Relaxed surfaces of CoNiB2 (P21/m)

Miller indices refer to the conventional cell with roughly a = 5.2 Å, b = 3.0 Å, c = 3.9 Å, beta = 90.3°. A slab's termination, or an adsorbate's site, needn't be the most stable one. Unless it was free, the lattice is the bulk crystal's, which may come from another functional.

A (210) slab (16 B, 8 Co and 8 Ni atoms), relaxed in RPBE:
32
Lattice="3.9406 0 0 0.0889 8.1239 0 0 0 20.8617" pbc="T T F"
B 3.5 3.723 7.115
B 2.59 7.729 7.133
Ni 2.49 1.725 7.23
Co 3.505 5.811 7.341
B 0.504 2.286 7.574
Ni 1.547 4.142 7.594
B 1.552 6.367 7.629
Co 0.503 0.11 7.676
B 3.534 1.473 9.001
B 2.521 5.481 9.019
Co 3.525 3.608 9.235
Ni 2.567 7.659 9.261
Ni 1.548 1.969 9.618
Co 0.599 6.031 9.684
B 0.502 0.068 9.758
B 1.563 4.151 9.808
B 2.555 3.242 11.054
B 3.617 7.325 11.104
Co 3.52 1.363 11.177
Ni 2.571 5.424 11.244
Co 0.593 3.785 11.627
Ni 1.64 7.858 11.6
B 1.598 1.912 11.843
B 0.585 5.92 11.861
B 2.567 1.026 13.233
Co 3.615 7.283 13.186
Ni 2.572 3.251 13.268
B 3.614 5.107 13.287
Co 0.614 1.582 13.521
Ni 1.628 5.668 13.632
B 0.618 3.67 13.747
B 1.617 7.788 13.729

A (210) slab with N added as an adsorbate (32 B, 16 Co, 1 N and 16 Ni atoms), relaxed in RPBE with the first 32 atoms held:
65
Lattice="7.8812 0 0 0.0889 8.1239 0 0 0 20.8617" pbc="T T F"
B 3.5 3.723 5.865
B 7.441 3.723 5.865
B 2.59 7.729 5.883
B 6.531 7.729 5.883
Ni 2.49 1.725 5.98
Ni 6.431 1.725 5.98
Co 3.505 5.811 6.091
Co 7.445 5.811 6.091
B 0.504 2.286 6.324
B 4.445 2.286 6.324
Ni 1.547 4.142 6.344
Ni 5.487 4.142 6.344
Co 0.503 0.11 6.426
Co 4.444 0.11 6.426
B 1.552 6.367 6.379
B 5.492 6.367 6.379
B 3.534 1.473 7.751
B 7.474 1.473 7.751
B 2.521 5.481 7.769
B 6.461 5.481 7.769
Co 3.525 3.608 7.985
Co 7.466 3.608 7.985
Ni 2.567 7.659 8.011
Ni 6.508 7.659 8.011
Ni 1.548 1.969 8.368
Ni 5.488 1.969 8.368
Co 0.599 6.031 8.434
Co 4.54 6.031 8.434
B 0.502 0.068 8.508
B 4.442 0.068 8.508
B 1.563 4.151 8.558
B 5.504 4.151 8.558
B 6.499 3.242 9.8
B 2.579 3.263 9.829
B 7.553 7.324 9.842
Co 3.509 1.353 9.927
Co 7.461 1.362 9.92
B 3.608 7.294 9.863
Ni 2.588 5.417 9.995
Ni 6.511 5.419 10.004
Ni 1.641 7.85 10.338
Ni 5.564 7.84 10.342
Co 0.61 3.798 10.372
Co 4.562 3.75 10.358
B 1.576 1.894 10.574
B 5.532 1.892 10.558
B 0.59 5.919 10.588
B 4.515 5.873 10.63
Co 7.55 7.297 11.905
B 2.562 1.047 11.997
B 6.52 1.021 11.975
Ni 2.544 3.175 11.961
Ni 6.536 3.194 11.966
B 7.571 5.096 12.016
Co 3.601 7.315 11.969
Co 4.576 1.549 12.245
Co 0.604 1.581 12.28
Ni 5.604 5.738 12.364
Ni 1.592 5.753 12.399
B 0.615 3.65 12.475
B 1.593 7.831 12.474
B 5.566 7.804 12.475
B 4.599 3.498 12.733
B 3.51 5.556 12.936
N 4.258 4.576 13.56

A (210) slab with N added as an adsorbate (32 B, 16 Co, 1 N and 16 Ni atoms), relaxed in RPBE with the first 32 atoms held:
65
Lattice="7.8812 0 0 0.0889 8.1239 0 0 0 20.8617" pbc="T T F"
B 3.5 3.723 5.865
B 7.441 3.723 5.865
B 2.59 7.729 5.883
B 6.531 7.729 5.883
Ni 2.49 1.725 5.98
Ni 6.431 1.725 5.98
Co 3.505 5.811 6.091
Co 7.445 5.811 6.091
B 0.504 2.286 6.324
B 4.445 2.286 6.324
Ni 1.547 4.142 6.344
Ni 5.487 4.142 6.344
Co 0.503 0.11 6.426
Co 4.444 0.11 6.426
B 1.552 6.367 6.379
B 5.492 6.367 6.379
B 3.534 1.473 7.751
B 7.474 1.473 7.751
B 2.521 5.481 7.769
B 6.461 5.481 7.769
Co 3.525 3.608 7.985
Co 7.466 3.608 7.985
Ni 2.567 7.659 8.011
Ni 6.508 7.659 8.011
Ni 1.548 1.969 8.368
Ni 5.488 1.969 8.368
Co 0.599 6.031 8.434
Co 4.54 6.031 8.434
B 0.502 0.068 8.508
B 4.442 0.068 8.508
B 1.563 4.151 8.558
B 5.504 4.151 8.558
B 2.549 3.246 9.82
B 6.501 3.248 9.81
B 3.62 7.321 9.849
B 7.558 7.329 9.849
Co 3.517 1.369 9.921
Co 7.467 1.365 9.941
Ni 2.57 5.427 9.986
Ni 6.508 5.415 9.992
Ni 1.646 7.861 10.347
Ni 5.58 7.861 10.342
Co 0.611 3.79 10.387
Co 4.503 3.787 10.379
B 1.587 1.917 10.587
B 5.541 1.91 10.583
B 0.582 5.918 10.595
B 4.53 5.915 10.598
B 2.615 0.964 11.901
Co 3.632 7.256 11.937
Co 7.552 7.286 11.924
B 6.522 1.012 11.974
Ni 6.486 3.232 11.982
B 3.631 5.086 12.013
B 7.543 5.134 11.996
Ni 2.581 3.233 12.115
Co 4.563 1.55 12.249
Co 0.675 1.503 12.33
Ni 1.648 5.707 12.345
Ni 5.57 5.66 12.38
B 4.572 3.642 12.495
B 1.643 7.768 12.479
B 5.566 7.781 12.478
B 0.494 3.863 12.769
N 1.159 2.895 13.506

A (210) slab (32 B, 16 Co and 16 Ni atoms), relaxed in RPBE with the first 32 atoms held:
64
Lattice="7.8812 0 0 0.0889 8.1239 0 0 0 20.8617" pbc="T T F"
B 3.5 3.723 5.865
B 7.441 3.723 5.865
B 2.59 7.729 5.883
B 6.531 7.729 5.883
Ni 2.49 1.725 5.98
Ni 6.431 1.725 5.98
Co 3.505 5.811 6.091
Co 7.445 5.811 6.091
B 0.504 2.286 6.324
B 4.445 2.286 6.324
Ni 1.547 4.142 6.344
Ni 5.487 4.142 6.344
Co 0.503 0.11 6.426
Co 4.444 0.11 6.426
B 1.552 6.367 6.379
B 5.492 6.367 6.379
B 3.534 1.473 7.751
B 7.474 1.473 7.751
B 2.521 5.481 7.769
B 6.461 5.481 7.769
Co 3.525 3.608 7.985
Co 7.466 3.608 7.985
Ni 2.567 7.659 8.011
Ni 6.508 7.659 8.011
Ni 1.548 1.969 8.368
Ni 5.488 1.969 8.368
Co 0.599 6.031 8.434
Co 4.54 6.031 8.434
B 0.502 0.068 8.508
B 4.442 0.068 8.508
B 1.563 4.151 8.558
B 5.504 4.151 8.558
B 2.555 3.243 9.805
B 6.496 3.243 9.805
Co 3.52 1.363 9.929
Co 7.461 1.363 9.93
B 3.617 7.326 9.854
B 7.557 7.324 9.854
Ni 2.571 5.425 9.995
Ni 6.511 5.425 9.994
Co 0.592 3.786 10.379
Co 4.532 3.787 10.38
Ni 1.64 7.857 10.351
Ni 5.582 7.858 10.351
B 1.597 1.913 10.594
B 5.538 1.913 10.594
B 0.585 5.921 10.612
B 4.525 5.922 10.61
Co 3.615 7.284 11.936
Co 7.556 7.283 11.938
B 2.565 1.026 11.985
B 6.507 1.027 11.985
Ni 2.57 3.251 12.02
Ni 6.511 3.253 12.02
B 3.615 5.107 12.037
B 7.553 5.108 12.042
Co 0.612 1.582 12.273
Co 4.553 1.583 12.273
Ni 1.628 5.666 12.383
Ni 5.569 5.668 12.383
B 0.618 3.671 12.5
B 4.558 3.67 12.5
B 1.617 7.786 12.481
B 5.558 7.788 12.48

A (210) slab (24 B, 12 Co and 12 Ni atoms), relaxed in r2SCAN:
48
Lattice="3.8798 0 0 0.0742 8.0103 0 0 0 24.7425" pbc="T T F"
B 3.427 3.668 7.1
B 2.538 7.624 7.118
Ni 2.444 1.698 7.241
Co 3.437 5.72 7.323
B 0.494 2.245 7.559
Ni 1.507 4.075 7.597
B 1.509 6.269 7.593
Co 0.495 0.103 7.674
B 3.467 1.447 8.973
B 2.473 5.403 8.978
Co 3.46 3.548 9.211
Ni 2.499 7.55 9.236
Ni 1.515 1.931 9.598
Co 0.569 5.945 9.632
B 0.494 0.069 9.726
B 1.511 4.084 9.761
B 2.499 3.194 10.997
B 3.539 7.225 11.027
Co 3.461 1.342 11.158
Ni 2.501 5.347 11.174
Co 0.561 3.733 11.608
Ni 1.597 7.733 11.588
B 0.567 5.856 11.726
B 1.517 1.873 11.752
B 2.511 0.987 12.991
B 3.536 5.014 13.017
Co 3.542 7.137 13.135
Ni 2.505 3.138 13.154
Co 0.567 1.518 13.584
Ni 1.601 5.523 13.569
B 0.563 3.645 13.716
B 1.604 7.676 13.746
B 3.534 2.791 15.017
B 2.591 6.786 14.982
Ni 2.513 0.929 15.144
Co 3.534 4.925 15.111
Ni 1.603 3.321 15.507
Co 0.643 7.322 15.531
B 0.561 1.413 15.769
B 1.63 5.467 15.764
Co 3.534 2.757 17.069
B 2.594 4.601 17.15
Ni 2.595 6.795 17.145
B 3.534 0.615 17.184
Co 0.665 5.15 17.42
Ni 1.584 1.162 17.502
B 1.565 3.246 17.624
B 0.675 7.203 17.642

A (101) slab (16 B, 8 Co and 8 Ni atoms), relaxed in r2SCAN with the first 13 atoms held:
32
Lattice="2.964 0 0 0 6.596 0 0 0 25.9263" pbc="T T F"
Ni 0.741 0.142 10.55
Co 0.741 3.969 11.32
B 2.223 5.445 11.452
B 0.741 1.883 11.69
B 2.223 2.714 12.208
B 0.741 5.748 12.447
Co 2.223 0.627 12.578
Ni 2.223 4.455 13.348
Ni 0.741 2.38 13.719
Co 0.741 6.208 14.489
B 2.223 1.087 14.621
B 0.741 4.121 14.859
B 2.223 4.952 15.377
Ni 2.223 6.419 7.165
Ni 0.741 4.344 7.479
Co 0.741 1.717 8.245
B 2.223 3.186 8.232
B 0.741 6.182 8.435
B 2.223 0.475 9.029
B 0.741 3.479 9.283
Co 2.223 4.966 9.449
Ni 2.223 2.22 10.205
B 0.741 1.386 15.644
Co 2.223 2.865 15.769
Ni 2.223 0.136 16.479
Ni 0.741 4.696 16.794
Co 0.741 1.807 17.711
B 2.223 3.174 18.037
B 0.741 6.457 18.41
B 2.223 0.593 18.474
B 0.741 3.707 18.59
Co 2.223 5.107 18.747

A (102) slab (24 B, 12 Co and 12 Ni atoms), relaxed in r2SCAN:
48
Lattice="2.964 0 0 0 11.4027 0 0 0 23.9785" pbc="T T F"
B 0.741 3.314 7.108
B 0.741 0.744 7.159
B 2.223 4.005 7.328
Co 0.741 5.428 7.4
Ni 0.741 8.294 7.357
Ni 2.223 10.776 7.485
Co 2.223 1.945 7.64
B 2.223 6.902 7.784
B 0.741 9.76 8.726
B 0.741 6.911 8.834
Co 0.741 0.477 9.177
Ni 0.741 3.381 9.183
Ni 2.223 5.475 9.403
Co 2.223 8.324 9.391
B 2.223 10.417 9.528
B 2.223 1.927 9.66
B 0.741 1.919 10.681
B 0.741 4.736 10.711
Ni 0.741 9.731 10.909
Co 0.741 6.839 10.961
Ni 2.223 0.39 11.185
Co 2.223 3.314 11.253
B 2.223 5.412 11.457
B 2.223 8.223 11.471
B 0.741 8.258 12.507
B 0.741 11.069 12.521
Co 0.741 1.764 12.725
Ni 0.741 4.689 12.793
Co 2.223 9.642 13.017
Ni 2.223 6.75 13.069
B 2.223 0.343 13.268
B 2.223 3.159 13.297
B 0.741 3.151 14.318
B 0.741 6.064 14.451
Co 0.741 8.157 14.588
Ni 0.741 11.006 14.575
Ni 2.223 1.697 14.796
Co 2.223 4.601 14.802
B 2.223 9.57 15.144
B 2.223 6.721 15.253
B 0.741 9.579 16.195
Co 0.741 3.134 16.338
Ni 0.741 5.705 16.493
Ni 2.223 8.187 16.621
Co 2.223 11.053 16.578
B 0.741 1.073 16.651
B 2.223 4.334 16.82
B 2.223 1.765 16.87

A (110) slab (16 B, 8 Co and 8 Ni atoms), relaxed in r2SCAN:
32
Lattice="3.8798 0 0 0.0742 6.1489 0 0 0 24.0293" pbc="T T F"
Ni 2.403 0.402 7.253
B 0.482 1.005 7.429
B 2.541 4.578 7.625
Co 0.558 5.198 8.043
Co 3.465 2.796 8.283
B 1.52 3.46 8.493
B 3.419 0.78 8.9
Ni 1.493 1.466 9.253
Ni 2.494 5.191 9.683
B 0.566 5.854 9.993
B 2.502 3.095 10.085
Co 0.562 3.79 10.512
Co 3.454 1.394 10.911
B 1.521 2.097 11.284
B 3.538 5.475 11.482
Ni 1.599 6.139 11.855
Ni 2.504 3.736 12.175
B 0.565 4.399 12.548
B 2.507 1.628 12.745
Co 0.574 2.332 13.119
Co 3.541 6.085 13.518
B 1.526 0.631 13.945
B 3.537 4.021 14.036
Ni 1.609 4.684 14.346
Ni 2.536 2.26 14.777
B 0.609 2.946 15.13
B 2.508 0.266 15.536
Co 0.563 0.929 15.746
Co 3.545 4.677 15.986
B 1.561 5.296 16.404
B 3.546 2.721 16.6
Ni 1.625 3.323 16.777
